Relaxed structures from a DFT study of Al at the Σ11 (113)[1-10] symmetric tilt grain boundary in bcc Mo

They can include metastable forms and reference structures, such as a clean host or a free molecule. Learned potentials proposed many of the starting structures, and made any amorphous part.

A periodic cell (AlMo167), relaxed in r2SCAN with the first 24 atoms held:
168
Lattice="6.6838 7.3892 0 -6.6838 7.3892 0 0 0 27.1508" pbc="T T T"
Mo -1.114 4.393 0.204
Mo 3.342 4.393 0.204
Mo -5.57 7.175 0.159
Mo -1.114 7.175 0.159
Mo 3.342 7.175 0.159
Mo 1.114 11.782 0.204
Mo -1.114 1.754 0.411
Mo -3.342 9.143 0.411
Mo 1.114 9.143 0.411
Mo -3.342 6.43 1.465
Mo 1.114 6.43 1.465
Mo 5.57 6.43 1.465
Mo -3.342 3.718 1.669
Mo 1.114 3.717 1.669
Mo -1.114 11.107 1.669
Mo -5.57 8.432 25.178
Mo -1.114 8.432 25.178
Mo 3.342 8.432 25.178
Mo 1.114 3.627 25.896
Mo -1.114 11.016 25.896
Mo 3.342 11.016 25.896
Mo -3.342 6.364 26.037
Mo 1.114 6.364 26.037
Mo 5.57 6.364 26.037
Mo -5.57 8.518 2.296
Mo -1.114 8.52 2.289
Mo 3.341 8.521 2.288
Mo 1.113 13.109 2.74
Mo -1.113 5.722 2.754
Mo 3.34 5.721 2.753
Mo -1.117 3.08 3.092
Mo -3.341 10.468 3.092
Mo 1.112 10.466 3.091
Mo -3.345 7.796 3.664
Mo 1.114 7.798 3.659
Mo 5.572 7.796 3.664
Mo 1.113 5.046 4.163
Mo -3.345 5.053 4.156
Mo -1.113 12.443 4.156
Mo 1.114 2.415 4.574
Mo -1.116 9.801 4.578
Mo 3.345 9.801 4.578
Mo -5.571 7.097 5.085
Mo -1.114 7.095 5.079
Mo 3.341 7.095 5.078
Mo 1.114 11.807 5.547
Mo -1.113 4.412 5.551
Mo 3.34 4.412 5.551
Mo -1.117 1.745 6
Mo -3.34 9.134 6
Mo 1.113 9.133 6.012
Mo -3.334 6.436 6.489
Mo 1.115 6.438 6.482
Mo 5.564 6.436 6.49
Mo -3.337 3.748 6.975
Mo 1.115 3.728 7.019
Mo -1.118 11.137 6.976
Mo -5.57 8.434 7.417
Mo -1.108 8.447 7.452
Mo 3.337 8.447 7.452
Mo -1.123 5.762 7.938
Mo 3.351 5.763 7.938
Mo 1.115 13.129 7.937
Mo -1.138 3.094 8.379
Mo -3.315 10.483 8.378
Mo 1.116 10.484 8.393
Mo -3.364 7.822 8.858
Mo 1.115 7.787 8.855
Mo 5.593 7.822 8.858
Mo -3.343 5.082 9.365
Mo 1.115 5.117 9.353
Mo -1.113 12.47 9.365
Al 1.115 2.443 9.821
Mo -1.098 9.839 9.807
Mo 3.329 9.84 9.806
Mo -5.57 7.069 10.253
Mo -1.116 7.081 10.257
Mo 3.346 7.082 10.257
Mo -1.09 4.396 10.866
Mo 3.322 4.396 10.864
Mo 1.115 11.812 10.893
Mo -1.145 1.771 11.195
Mo -3.31 9.162 11.194
Mo 1.115 9.152 11.191
Mo -3.33 6.347 11.604
Mo 5.561 6.346 11.603
Mo 1.116 6.361 11.617
Mo -3.346 3.783 12.318
Mo 1.115 3.782 12.342
Mo -1.109 11.172 12.318
Mo -5.569 8.475 12.394
Mo -1.111 8.422 12.46
Mo 3.34 8.424 12.459
Mo -3.351 7.632 13.725
Mo 1.117 7.628 13.747
Mo 5.582 7.63 13.726
Mo -1.119 3.027 13.779
Mo -3.337 10.417 13.778
Mo 1.115 10.405 13.768
Mo -1.114 5.666 13.999
Mo 3.343 5.666 13.997
Mo 1.114 13.063 13.973
Mo -5.567 8.373 15.018
Mo -1.114 8.369 15.039
Mo 3.348 8.368 15.04
Mo 1.116 3.697 15.245
Mo -1.111 11.081 15.237
Mo 3.342 11.08 15.238
Mo -3.342 6.279 15.852
Mo 1.115 6.279 15.868
Mo 5.573 6.279 15.853
Mo -1.108 1.687 16.324
Mo -3.345 9.076 16.324
Mo 1.117 9.078 16.335
Mo -1.114 4.327 16.664
Mo 3.346 4.327 16.664
Mo 1.116 11.717 16.658
Mo -5.568 7 17.221
Mo -1.116 6.998 17.233
Mo 3.347 6.998 17.234
Mo 1.117 2.352 17.722
Mo -1.112 9.742 17.721
Mo 3.345 9.742 17.722
Mo -3.343 4.993 18.147
Mo -1.112 12.382 18.147
Mo 1.115 4.994 18.151
Mo -3.342 7.696 18.649
Mo 5.571 7.696 18.649
Mo 1.115 7.698 18.654
Mo -1.112 2.992 19.126
Mo -3.341 10.381 19.126
Mo 1.115 10.382 19.129
Mo -1.114 5.657 19.574
Mo 3.343 5.657 19.575
Mo 1.115 13.047 19.573
Mo -5.569 8.351 20.058
Mo -1.114 8.353 20.062
Mo 3.343 8.352 20.062
Mo 1.115 3.653 20.547
Mo -1.113 11.043 20.546
Mo 3.343 11.043 20.546
Mo -3.342 6.337 21.023
Mo 1.114 6.338 21.025
Mo 5.57 6.338 21.023
Mo -1.113 1.649 21.512
Mo -3.341 9.039 21.512
Mo 1.115 9.039 21.513
Mo -1.114 4.315 21.967
Mo 3.342 4.315 21.968
Mo 1.114 11.705 21.966
Mo -5.569 6.99 22.424
Mo -1.114 6.989 22.424
Mo 3.343 6.99 22.425
Mo 1.115 2.318 22.937
Mo -1.113 9.708 22.937
Mo 3.342 9.708 22.937
Mo -3.343 4.944 23.383
Mo 1.113 4.944 23.384
Mo -1.114 12.333 23.383
Mo -3.342 7.7 23.83
Mo 1.114 7.699 23.83
Mo 5.57 7.7 23.83
Mo -1.115 2.979 24.47
Mo -3.342 10.369 24.471
Mo 1.113 10.368 24.473
Mo -1.114 5.625 24.765
Mo 3.343 5.625 24.765
Mo 1.115 13.015 24.763

A periodic cell (AlMo167), relaxed in r2SCAN with the first 24 atoms held:
168
Lattice="6.6838 7.3892 0 -6.6838 7.3892 0 0 0 27.1508" pbc="T T T"
Mo -1.114 4.393 0.204
Mo 3.342 4.393 0.204
Mo -5.57 7.175 0.159
Mo -1.114 7.175 0.159
Mo 3.342 7.175 0.159
Mo 1.114 11.782 0.204
Mo -1.114 1.754 0.411
Mo -3.342 9.143 0.411
Mo 1.114 9.143 0.411
Mo -3.342 6.43 1.465
Mo 1.114 6.43 1.465
Mo 5.57 6.43 1.465
Mo -3.342 3.718 1.669
Mo 1.114 3.717 1.669
Mo -1.114 11.107 1.669
Mo -5.57 8.432 25.178
Mo -1.114 8.432 25.178
Mo 3.342 8.432 25.178
Mo 1.114 3.627 25.896
Mo -1.114 11.016 25.896
Mo 3.342 11.016 25.896
Mo -3.342 6.364 26.037
Mo 1.114 6.364 26.037
Mo 5.57 6.364 26.037
Mo -5.569 8.521 2.285
Mo -1.113 8.521 2.285
Mo 3.343 8.52 2.286
Mo -1.114 5.721 2.753
Mo 3.342 5.721 2.752
Mo 1.114 13.111 2.753
Mo -1.114 3.08 3.087
Mo -3.342 10.469 3.087
Mo 1.114 10.469 3.087
Mo -3.34 7.798 3.657
Mo 1.115 7.798 3.658
Mo 5.571 7.798 3.658
Mo -3.341 5.052 4.148
Mo 1.115 5.052 4.148
Mo -1.113 12.442 4.148
Mo 1.117 2.413 4.574
Mo -1.111 9.802 4.574
Mo 3.345 9.802 4.574
Mo -5.568 7.097 5.074
Mo -1.112 7.098 5.072
Mo 3.345 7.098 5.074
Mo 3.344 4.412 5.55
Mo -1.111 4.413 5.551
Mo 1.116 11.801 5.55
Mo -1.111 1.747 5.995
Mo -3.339 9.135 5.998
Mo 1.117 9.135 5.998
Mo -3.339 6.44 6.485
Mo 1.12 6.44 6.485
Mo 5.574 6.439 6.484
Mo -3.339 3.747 6.971
Mo 1.118 3.748 6.971
Mo -1.111 11.137 6.97
Mo -5.568 8.455 7.448
Mo -1.11 8.452 7.45
Mo 3.348 8.456 7.448
Mo -1.11 5.754 7.928
Mo 3.347 5.752 7.931
Mo 1.117 13.141 7.932
Mo -1.109 3.091 8.393
Mo -3.336 10.474 8.39
Mo 1.118 10.474 8.39
Mo -3.339 7.8 8.846
Mo 1.119 7.8 8.846
Mo 5.574 7.801 8.843
Mo -3.341 5.08 9.354
Mo 1.122 5.08 9.354
Mo -1.11 12.47 9.359
Mo 1.123 2.456 9.809
Mo -1.109 9.839 9.804
Mo 3.343 9.846 9.807
Mo -5.559 7.088 10.252
Mo -1.109 7.076 10.254
Mo 3.341 7.088 10.252
Mo -1.109 4.418 10.875
Mo 3.355 4.419 10.891
Mo 1.113 11.807 10.89
Mo -1.108 1.763 11.18
Mo -3.336 9.166 11.184
Mo 1.12 9.166 11.185
Mo -3.356 6.36 11.597
Mo 1.138 6.359 11.598
Mo 5.575 6.355 11.591
Mo -3.329 3.768 12.319
Mo 1.111 3.767 12.319
Mo -1.109 11.148 12.322
Mo -5.564 8.414 12.459
Mo -1.108 8.418 12.461
Mo 3.347 8.414 12.459
Mo -3.349 7.628 13.746
Mo 1.134 7.629 13.746
Mo 5.575 7.594 13.734
Mo -1.11 2.902 13.763
Al -1.106 5.639 13.76
Mo -3.332 10.391 13.769
Mo 1.113 10.391 13.769
Mo 3.347 5.62 13.938
Mo 1.116 13.009 13.935
Mo -5.563 8.38 15.039
Mo 3.349 8.381 15.039
Mo -1.107 8.361 15.05
Mo -3.319 3.709 15.222
Mo 1.1 3.71 15.222
Mo -1.108 11.076 15.233
Mo -3.346 6.301 15.896
Mo 1.128 6.301 15.895
Mo 5.575 6.296 15.879
Mo -1.108 1.69 16.336
Mo -3.34 9.1 16.331
Mo 1.123 9.1 16.331
Mo 3.352 4.344 16.649
Mo -1.109 4.354 16.656
Mo 1.115 11.733 16.65
Mo -5.556 7.013 17.234
Mo 3.337 7.013 17.234
Mo -1.109 7.009 17.255
Mo 1.12 2.376 17.715
Mo -1.108 9.757 17.723
Mo 3.347 9.765 17.716
Mo -1.11 12.399 18.148
Mo -3.341 5.006 18.16
Mo 1.121 5.007 18.16
Mo -3.342 7.719 18.663
Mo 1.123 7.719 18.664
Mo 5.574 7.717 18.661
Mo -1.11 3.012 19.125
Mo -3.337 10.397 19.129
Mo 1.117 10.398 19.128
Mo -1.11 5.673 19.585
Mo 3.347 5.671 19.575
Mo 1.116 13.06 19.575
Mo -5.57 8.369 20.059
Mo -1.11 8.368 20.064
Mo 3.349 8.369 20.059
Mo 1.118 3.667 20.548
Mo -1.11 11.057 20.548
Mo 3.346 11.056 20.549
Mo 5.573 6.35 21.027
Mo -3.342 6.351 21.028
Mo 1.119 6.352 21.028
Mo -1.111 1.663 21.519
Mo -3.339 9.052 21.516
Mo 1.118 9.052 21.517
Mo -1.112 4.325 21.968
Mo 3.344 4.326 21.969
Mo 1.116 11.715 21.968
Mo -5.568 6.999 22.426
Mo -1.111 6.999 22.429
Mo 3.345 7 22.426
Mo 1.116 2.326 22.937
Mo -1.112 9.716 22.939
Mo 3.345 9.716 22.937
Mo -3.342 4.95 23.385
Mo 1.116 4.951 23.384
Mo -1.114 12.341 23.383
Mo -3.341 7.706 23.833
Mo 1.115 7.707 23.833
Mo 5.571 7.707 23.833
Mo -1.113 2.985 24.473
Mo -3.342 10.373 24.472
Mo 1.114 10.374 24.472
Mo -1.112 5.628 24.766
Mo 3.343 5.629 24.766
Mo 1.115 13.018 24.767

A slab (AlMo167), relaxed in r2SCAN with the first 24 atoms held:
168
Lattice="6.6838 7.3892 0 -6.6838 7.3892 0 0 0 38.97" pbc="T T F"
Mo -5.569 8.437 18.043
Mo -1.113 8.437 18.043
Mo 3.343 8.437 18.043
Mo 1.115 3.625 18.766
Mo -1.113 11.015 18.766
Mo 3.343 11.015 18.766
Mo -3.341 6.361 18.899
Mo 1.115 6.361 18.899
Mo 5.571 6.361 18.899
Mo -1.113 4.411 20.211
Mo 3.343 4.411 20.211
Mo -5.569 7.198 20.186
Mo -1.113 7.197 20.186
Mo 3.343 7.198 20.186
Mo 1.115 11.8 20.211
Mo -1.113 1.77 20.384
Mo -3.341 9.159 20.384
Mo 1.115 9.159 20.384
Mo -3.341 6.44 21.475
Mo 1.115 6.44 21.475
Mo 5.571 6.44 21.475
Mo -3.341 3.725 21.682
Mo 1.115 3.724 21.682
Mo -1.113 11.114 21.682
Al -3.347 7.667 6.447
Mo 1.135 7.725 6.509
Mo 5.542 7.725 6.508
Mo -1.135 2.902 6.937
Mo 1.126 10.291 6.935
Mo -3.348 10.352 6.948
Mo -1.178 5.633 7.367
Mo 3.339 5.589 7.361
Mo 1.172 13.02 7.369
Mo -5.623 8.321 7.719
Mo -1.069 8.321 7.717
Mo 3.338 8.328 7.707
Mo 1.11 3.626 8.166
Mo -1.115 11.015 8.166
Mo 3.34 10.968 8.169
Mo 1.109 6.334 8.594
Mo 5.568 6.333 8.593
Mo -3.344 6.291 8.68
Mo -3.344 9.046 9.085
Mo -1.111 1.676 9.162
Mo 1.108 9.067 9.161
Mo -1.101 4.357 9.602
Mo 3.34 4.369 9.616
Mo 1.098 11.746 9.601
Mo -5.574 7.037 10.106
Mo -1.113 7.037 10.105
Mo 3.339 7.026 10.103
Mo 1.115 2.314 10.55
Mo -1.12 9.704 10.549
Mo 3.34 9.706 10.564
Mo -3.343 4.989 11.029
Mo 1.113 4.99 11.038
Mo -1.118 12.378 11.037
Mo -3.345 7.676 11.514
Mo 1.106 7.671 11.512
Mo 5.573 7.67 11.512
Mo -1.117 2.975 12.003
Mo -3.343 10.358 11.986
Mo 1.114 10.365 12.004
Mo -1.119 5.656 12.463
Mo 3.34 5.659 12.469
Mo 1.115 13.046 12.462
Mo 3.341 8.346 12.946
Mo -5.573 8.355 12.944
Mo -1.114 8.354 12.943
Mo 1.113 3.643 13.4
Mo -1.117 11.033 13.4
Mo 3.34 11.03 13.418
Mo -3.343 6.333 13.875
Mo 1.113 6.336 13.881
Mo 5.569 6.335 13.882
Mo -1.114 1.643 14.37
Mo -3.343 9.035 14.367
Mo 1.111 9.032 14.37
Mo -1.113 4.315 14.839
Mo 3.341 4.314 14.836
Mo 1.112 11.704 14.838
Mo -5.57 6.993 15.294
Mo -1.114 6.993 15.294
Mo 3.341 6.995 15.296
Mo 1.115 2.32 15.81
Mo -1.115 9.709 15.81
Mo 3.342 9.709 15.807
Mo 1.114 4.939 16.244
Mo -1.116 12.328 16.244
Mo -3.342 4.942 16.251
Mo -3.342 7.693 16.691
Mo 1.113 7.695 16.694
Mo 5.571 7.694 16.694
Mo -1.115 2.976 17.334
Mo -3.342 10.365 17.334
Mo 1.114 10.366 17.333
Mo -1.113 5.624 17.64
Mo 3.342 5.624 17.64
Mo 1.114 13.014 17.641
Mo -5.568 8.526 22.313
Mo -1.112 8.526 22.313
Mo 3.344 8.526 22.312
Mo -1.114 5.726 22.773
Mo 3.342 5.726 22.774
Mo 1.114 13.115 22.773
Mo -1.113 3.086 23.093
Mo -3.341 10.476 23.093
Mo 1.115 10.476 23.093
Mo -3.341 7.81 23.677
Mo 1.115 7.811 23.677
Mo 5.571 7.811 23.676
Mo -3.341 5.067 24.158
Mo 1.115 5.067 24.158
Mo -1.113 12.457 24.159
Mo 1.116 2.425 24.593
Mo -1.112 9.815 24.593
Mo 3.344 9.815 24.593
Mo -5.568 7.111 25.101
Mo -1.112 7.111 25.1
Mo 3.343 7.111 25.1
Mo -1.114 4.418 25.574
Mo 3.342 4.418 25.574
Mo 1.114 11.807 25.574
Mo -1.112 1.755 26.015
Mo -3.34 9.145 26.015
Mo 1.116 9.145 26.015
Mo -3.341 6.447 26.493
Mo 1.115 6.447 26.492
Mo 5.571 6.447 26.492
Mo -3.341 3.763 26.972
Mo 1.115 3.763 26.972
Mo -1.113 11.152 26.972
Mo -5.569 8.456 27.46
Mo -1.113 8.456 27.459
Mo 3.343 8.456 27.46
Mo -1.113 5.777 27.945
Mo 3.343 5.777 27.945
Mo 1.115 13.166 27.945
Mo -1.113 3.102 28.414
Mo -3.34 10.491 28.414
Mo 1.115 10.491 28.414
Mo -3.34 7.825 28.868
Mo 1.116 7.825 28.868
Mo 5.572 7.825 28.868
Mo -3.341 5.152 29.364
Mo 1.115 5.152 29.364
Mo -1.113 12.541 29.364
Mo 1.115 2.47 29.816
Mo -1.113 9.859 29.816
Mo 3.343 9.859 29.816
Mo -5.57 7.128 30.364
Mo -1.114 7.128 30.364
Mo 3.342 7.128 30.364
Mo -1.114 4.4 30.817
Mo 3.342 4.4 30.817
Mo 1.114 11.789 30.817
Mo -1.114 1.715 31.27
Mo -3.342 9.104 31.27
Mo 1.114 9.104 31.27
Mo -3.341 6.384 31.605
Mo 1.115 6.384 31.605
Mo 5.571 6.384 31.605
Mo 1.114 3.683 32.036
Mo -1.114 11.072 32.036
Mo 3.342 11.072 32.036
Mo -5.57 8.508 32.459
Mo -1.115 8.508 32.459
Mo 3.341 8.508 32.459

A slab (AlMo167), relaxed in r2SCAN with the first 24 atoms held:
168
Lattice="6.6838 7.3892 0 -6.6838 7.3892 0 0 0 38.97" pbc="T T F"
Mo -5.569 8.437 18.043
Mo -1.113 8.437 18.043
Mo 3.343 8.437 18.043
Mo 1.115 3.625 18.766
Mo -1.113 11.015 18.766
Mo 3.343 11.015 18.766
Mo -3.341 6.361 18.899
Mo 1.115 6.361 18.899
Mo 5.571 6.361 18.899
Mo -1.113 4.411 20.211
Mo 3.343 4.411 20.211
Mo -5.569 7.198 20.186
Mo -1.113 7.197 20.186
Mo 3.343 7.198 20.186
Mo 1.115 11.8 20.211
Mo -1.113 1.77 20.384
Mo -3.341 9.159 20.384
Mo 1.115 9.159 20.384
Mo -3.341 6.44 21.475
Mo 1.115 6.44 21.475
Mo 5.571 6.44 21.475
Mo -3.341 3.725 21.682
Mo 1.115 3.724 21.682
Mo -1.113 11.114 21.682
Mo -3.295 7.668 6.536
Mo 1.062 7.671 6.536
Mo 5.567 7.674 6.51
Mo -1.114 2.819 6.934
Mo -3.351 10.322 6.947
Mo 1.115 10.323 6.948
Al -1.117 5.615 7.187
Mo 3.339 5.613 7.367
Mo 1.112 13.003 7.367
Mo -5.561 8.323 7.692
Mo 3.329 8.323 7.692
Mo -1.118 8.355 7.725
Mo 1.073 3.651 8.144
Mo 3.378 11.042 8.143
Mo -1.116 11.038 8.159
Mo -3.355 6.373 8.641
Mo 1.123 6.374 8.639
Mo 5.568 6.365 8.627
Mo -3.352 9.101 9.143
Mo 1.121 9.101 9.143
Mo -1.115 1.671 9.158
Mo -1.116 4.368 9.637
Mo 3.339 4.376 9.607
Mo 1.114 11.765 9.608
Mo -5.564 7.05 10.102
Mo -1.116 7.018 10.067
Mo 3.331 7.051 10.101
Mo 1.115 2.334 10.542
Mo 3.338 9.723 10.541
Mo -1.116 9.724 10.556
Mo -3.344 5.003 11.043
Mo 1.113 5.004 11.044
Mo -1.117 12.395 11.034
Mo -3.342 7.689 11.52
Mo 1.11 7.69 11.519
Mo 5.568 7.696 11.527
Mo -1.116 2.991 11.997
Mo -3.344 10.378 12.006
Mo 1.112 10.378 12.006
Mo -1.115 5.676 12.475
Mo 3.336 5.669 12.463
Mo 1.116 13.058 12.463
Mo -5.574 8.366 12.94
Mo -1.115 8.358 12.93
Mo 3.344 8.366 12.939
Mo 1.11 3.655 13.396
Mo -1.115 11.048 13.403
Mo 3.343 11.044 13.396
Mo -3.343 6.349 13.881
Mo 1.113 6.35 13.882
Mo 5.57 6.345 13.877
Mo -1.115 1.66 14.383
Mo -3.342 9.049 14.372
Mo 1.113 9.048 14.371
Mo -1.115 4.323 14.835
Mo 3.341 4.325 14.84
Mo 1.113 11.715 14.84
Mo -5.57 7.001 15.294
Mo -1.115 7.006 15.296
Mo 3.34 7.001 15.293
Mo 1.113 2.326 15.808
Mo -1.114 9.714 15.807
Mo 3.341 9.714 15.808
Mo -3.342 4.944 16.244
Mo 1.113 4.944 16.244
Mo -1.115 12.335 16.246
Mo -3.342 7.701 16.695
Mo 1.113 7.701 16.695
Mo 5.57 7.697 16.69
Mo -1.115 2.981 17.343
Mo -3.341 10.37 17.336
Mo 1.112 10.37 17.335
Mo -1.114 5.627 17.638
Mo 3.342 5.629 17.642
Mo 1.115 13.018 17.642
Mo -5.568 8.525 22.313
Mo -1.112 8.526 22.313
Mo 3.343 8.525 22.313
Mo -1.114 5.725 22.773
Mo 3.342 5.725 22.773
Mo 1.114 13.114 22.773
Mo -1.113 3.085 23.093
Mo -3.341 10.475 23.093
Mo 1.115 10.475 23.093
Mo -3.341 7.809 23.677
Mo 1.115 7.809 23.677
Mo 5.571 7.809 23.677
Mo -3.341 5.066 24.158
Mo 1.115 5.066 24.158
Mo -1.113 12.455 24.158
Mo 1.116 2.424 24.593
Mo -1.113 9.813 24.593
Mo 3.343 9.813 24.593
Mo -5.569 7.109 25.101
Mo -1.113 7.109 25.1
Mo 3.343 7.109 25.1
Mo -1.114 4.416 25.574
Mo 3.342 4.416 25.574
Mo 1.114 11.805 25.574
Mo -1.113 1.753 26.015
Mo -3.341 9.142 26.015
Mo 1.115 9.142 26.015
Mo -3.341 6.444 26.492
Mo 1.115 6.444 26.492
Mo 5.571 6.444 26.492
Mo -3.341 3.76 26.972
Mo 1.115 3.76 26.972
Mo -1.113 11.149 26.972
Mo -5.569 8.453 27.459
Mo -1.113 8.453 27.459
Mo 3.343 8.453 27.459
Mo -1.113 5.773 27.945
Mo 3.343 5.773 27.945
Mo 1.115 13.162 27.945
Mo -1.113 3.098 28.415
Mo -3.341 10.488 28.414
Mo 1.115 10.488 28.414
Mo -3.34 7.821 28.868
Mo 1.115 7.821 28.868
Mo 5.571 7.821 28.868
Mo -3.341 5.148 29.364
Mo 1.115 5.148 29.364
Mo -1.113 12.537 29.364
Mo 1.115 2.466 29.816
Mo -1.113 9.855 29.816
Mo 3.343 9.855 29.816
Mo -5.57 7.123 30.363
Mo -1.114 7.123 30.363
Mo 3.342 7.123 30.363
Mo -1.114 4.395 30.817
Mo 3.341 4.395 30.817
Mo 1.114 11.784 30.817
Mo -1.114 1.71 31.27
Mo -3.342 9.099 31.269
Mo 1.114 9.099 31.269
Mo -3.342 6.379 31.605
Mo 1.114 6.379 31.605
Mo 5.57 6.379 31.605
Mo 1.113 3.677 32.036
Mo -1.115 11.067 32.036
Mo 3.341 11.067 32.036
Mo -5.571 8.503 32.459
Mo -1.115 8.503 32.459
Mo 3.341 8.503 32.459

A slab (AlMo167), relaxed in r2SCAN with the first 24 atoms held:
168
Lattice="6.6838 7.3892 0 -6.6838 7.3892 0 0 0 38.97" pbc="T T F"
Mo -5.569 8.437 18.043
Mo -1.113 8.437 18.043
Mo 3.343 8.437 18.043
Mo 1.115 3.625 18.766
Mo -1.113 11.015 18.766
Mo 3.343 11.015 18.766
Mo -3.341 6.361 18.899
Mo 1.115 6.361 18.899
Mo 5.571 6.361 18.899
Mo -1.113 4.411 20.211
Mo 3.343 4.411 20.211
Mo -5.569 7.198 20.186
Mo -1.113 7.197 20.186
Mo 3.343 7.198 20.186
Mo 1.115 11.8 20.211
Mo -1.113 1.77 20.384
Mo -3.341 9.159 20.384
Mo 1.115 9.159 20.384
Mo -3.341 6.44 21.475
Mo 1.115 6.44 21.475
Mo 5.571 6.44 21.475
Mo -3.341 3.725 21.682
Mo 1.115 3.724 21.682
Mo -1.113 11.114 21.682
Mo -3.343 7.425 6.546
Mo 1.098 7.757 6.504
Mo 5.579 7.753 6.504
Mo -1.117 2.923 6.942
Al -3.344 10.245 6.863
Mo 1.111 10.308 6.942
Mo -1.09 5.664 7.34
Mo 1.087 13.052 7.342
Mo 3.338 5.595 7.38
Mo -5.517 8.342 7.696
Mo -1.17 8.342 7.695
Mo 3.341 8.332 7.68
Mo 1.071 3.648 8.175
Mo -1.074 11.037 8.175
Mo 3.343 11.028 8.161
Mo 1.128 6.368 8.596
Mo 5.553 6.367 8.595
Mo -3.343 6.32 8.674
Mo -1.114 1.693 9.146
Mo 1.115 9.082 9.147
Mo -3.342 9.025 9.22
Mo 3.342 4.334 9.566
Mo -1.102 4.371 9.61
Mo 1.102 11.762 9.608
Mo -5.589 7.04 10.095
Mo -1.095 7.039 10.096
Mo 3.342 7.046 10.098
Mo 3.342 9.715 10.544
Mo 1.115 2.322 10.552
Mo -1.115 9.712 10.553
Mo 1.116 4.996 11.035
Mo -1.117 12.386 11.035
Mo -3.343 4.997 11.06
Mo -3.342 7.684 11.517
Mo 1.117 7.681 11.512
Mo 5.566 7.68 11.511
Mo -1.106 2.98 12.001
Mo -3.342 10.378 12.013
Mo 1.106 10.37 12.001
Mo 3.342 5.659 12.447
Mo -1.116 5.666 12.463
Mo 1.116 13.055 12.463
Mo -5.567 8.359 12.941
Mo -1.116 8.358 12.941
Mo 3.343 8.361 12.944
Mo 1.113 3.653 13.4
Mo -1.112 11.042 13.399
Mo 3.342 11.038 13.397
Mo -3.341 6.341 13.904
Mo 1.117 6.344 13.88
Mo 5.568 6.343 13.88
Mo -1.114 1.652 14.369
Mo -3.342 9.04 14.365
Mo 1.115 9.041 14.369
Mo -1.111 4.318 14.841
Mo 3.342 4.323 14.843
Mo 1.111 11.708 14.841
Mo -5.571 6.998 15.293
Mo -1.112 6.999 15.293
Mo 3.342 6.997 15.289
Mo 1.115 2.322 15.81
Mo -1.113 9.711 15.81
Mo 3.343 9.712 15.813
Mo -3.342 4.944 16.239
Mo 1.115 4.944 16.244
Mo -1.115 12.333 16.244
Mo -3.342 7.703 16.705
Mo 1.116 7.697 16.695
Mo 5.569 7.697 16.695
Mo -1.114 2.98 17.333
Mo -3.342 10.369 17.331
Mo 1.113 10.369 17.332
Mo -1.113 5.626 17.642
Mo 3.343 5.628 17.643
Mo 1.115 13.015 17.643
Mo -5.568 8.526 22.312
Mo -1.112 8.527 22.312
Mo 3.344 8.526 22.313
Mo -1.114 5.727 22.774
Mo 3.342 5.727 22.774
Mo 1.114 13.116 22.774
Mo -1.113 3.087 23.093
Mo -3.341 10.477 23.094
Mo 1.115 10.476 23.093
Mo -3.341 7.811 23.675
Mo 1.115 7.812 23.676
Mo 5.571 7.811 23.676
Mo -3.341 5.069 24.159
Mo 1.115 5.069 24.159
Mo -1.113 12.458 24.159
Mo 1.116 2.426 24.594
Mo -1.112 9.815 24.593
Mo 3.344 9.815 24.593
Mo -5.568 7.112 25.101
Mo -1.112 7.112 25.101
Mo 3.343 7.112 25.101
Mo -1.114 4.419 25.575
Mo 3.342 4.419 25.575
Mo 1.114 11.808 25.575
Mo -1.112 1.757 26.015
Mo -3.34 9.147 26.016
Mo 1.116 9.146 26.015
Mo -3.34 6.449 26.493
Mo 1.115 6.449 26.493
Mo 5.571 6.449 26.493
Mo -3.34 3.765 26.973
Mo 1.115 3.765 26.973
Mo -1.112 11.154 26.973
Mo -5.568 8.458 27.46
Mo -1.112 8.458 27.46
Mo 3.344 8.458 27.46
Mo -1.112 5.779 27.946
Mo 3.344 5.779 27.946
Mo 1.116 13.168 27.946
Mo -1.112 3.104 28.415
Mo -3.34 10.493 28.415
Mo 1.116 10.493 28.415
Mo -3.34 7.827 28.87
Mo 1.116 7.827 28.869
Mo 5.572 7.827 28.869
Mo -3.34 5.154 29.366
Mo 1.116 5.154 29.366
Mo -1.112 12.543 29.366
Mo 1.116 2.472 29.817
Mo -1.112 9.861 29.817
Mo 3.344 9.861 29.817
Mo -5.569 7.13 30.365
Mo -1.113 7.13 30.365
Mo 3.343 7.13 30.365
Mo -1.113 4.402 30.818
Mo 3.342 4.402 30.819
Mo 1.114 11.791 30.818
Mo -1.113 1.717 31.271
Mo -3.341 9.106 31.271
Mo 1.115 9.106 31.271
Mo -3.341 6.385 31.606
Mo 1.115 6.385 31.606
Mo 5.571 6.385 31.606
Mo 1.114 3.683 32.038
Mo -1.114 11.072 32.038
Mo 3.342 11.072 32.037
Mo -5.57 8.51 32.462
Mo -1.114 8.51 32.462
Mo 3.341 8.509 32.461
